Relaxed structures from a DFT study of gaseous Hf(NEtMe)2; name: bis(ethylmethylamido)hafnium

They can include metastable forms and fragments. An ion may have rearranged or come apart. Learned potentials proposed many of the starting structures.

The neutral form of Hf(NEtMe)2 (6 C, 16 H, 1 Hf and 2 N atoms, singlet), relaxed in ωB97X-D3(BJ):
25
pbc="F F F"
Hf -1.056 0.011 -1.252
C 3.078 -0.142 -0.944
C 1.937 0.845 -0.7
N 0.816 0.717 -1.639
C 1.173 1.191 -2.984
H 3.866 -0.019 -0.183
H 3.545 0.004 -1.93
H 2.707 -1.178 -0.895
H 1.549 0.696 0.323
H 2.323 1.883 -0.73
H 0.298 1.149 -3.658
H 1.964 0.578 -3.449
H 1.514 2.242 -2.957
C -1.461 0.136 2.875
C -1.023 -0.843 1.786
N -1.756 -0.709 0.522
C -3.141 -1.189 0.639
H -2.513 -0.015 3.164
H -1.352 1.175 2.524
H -0.847 0.008 3.78
H -1.115 -1.883 2.154
H 0.052 -0.689 1.58
H -3.736 -0.585 1.344
H -3.655 -1.142 -0.338
H -3.168 -2.243 0.972

The cation of Hf(NEtMe)2 (6 C, 16 H, 1 Hf and 2 N atoms, charge +1, doublet), relaxed in ωB97X-D3(BJ):
25
pbc="F F F"
Hf -0.278 -0.34 -0.254
C 0.301 -0.9 -2.766
C 1.381 0.141 -2.442
N 1.251 0.609 -1.059
C 2.24 1.601 -0.67
H -0.731 -0.483 -2.696
H 0.39 -1.819 -2.141
H 0.383 -1.261 -3.8
H 1.284 0.986 -3.145
H 2.374 -0.313 -2.603
H 2.082 1.904 0.374
H 2.166 2.501 -1.304
H 3.262 1.195 -0.759
C -2.299 -1.542 0.942
C -1.786 -0.638 2.071
N -0.633 0.147 1.623
C -0.086 1.033 2.637
H -3.164 -2.139 1.261
H -1.542 -2.296 0.62
H -2.667 -0.964 0.062
H -1.512 -1.267 2.935
H -2.605 0.03 2.392
H -0.841 1.765 2.971
H 0.773 1.588 2.233
H 0.258 0.462 3.516

The anion of Hf(NEtMe)2 (6 C, 16 H, 1 Hf and 2 N atoms, charge -1, doublet), relaxed in ωB97X-D3(BJ):
25
pbc="F F F"
Hf -1.023 -0.542 -0.953
C 3.154 -0.006 -1.42
C 1.932 0.647 -0.76
N 0.699 0.538 -1.51
C 0.712 1.324 -2.73
H 4.044 0.075 -0.77
H 3.402 0.468 -2.384
H 2.951 -1.072 -1.61
H 1.782 0.169 0.224
H 2.17 1.717 -0.55
H -0.281 1.284 -3.215
H 1.445 0.967 -3.483
H 0.938 2.395 -2.53
C -0.357 0.321 2.351
C -1.666 -0.455 2.251
N -1.962 -0.888 0.906
C -3.185 -1.671 0.88
H -0.364 1.194 1.677
H 0.495 -0.316 2.063
H -0.188 0.679 3.382
H -2.492 0.18 2.648
H -1.613 -1.33 2.941
H -4.065 -1.094 1.241
H -3.418 -1.996 -0.152
H -3.111 -2.588 1.503
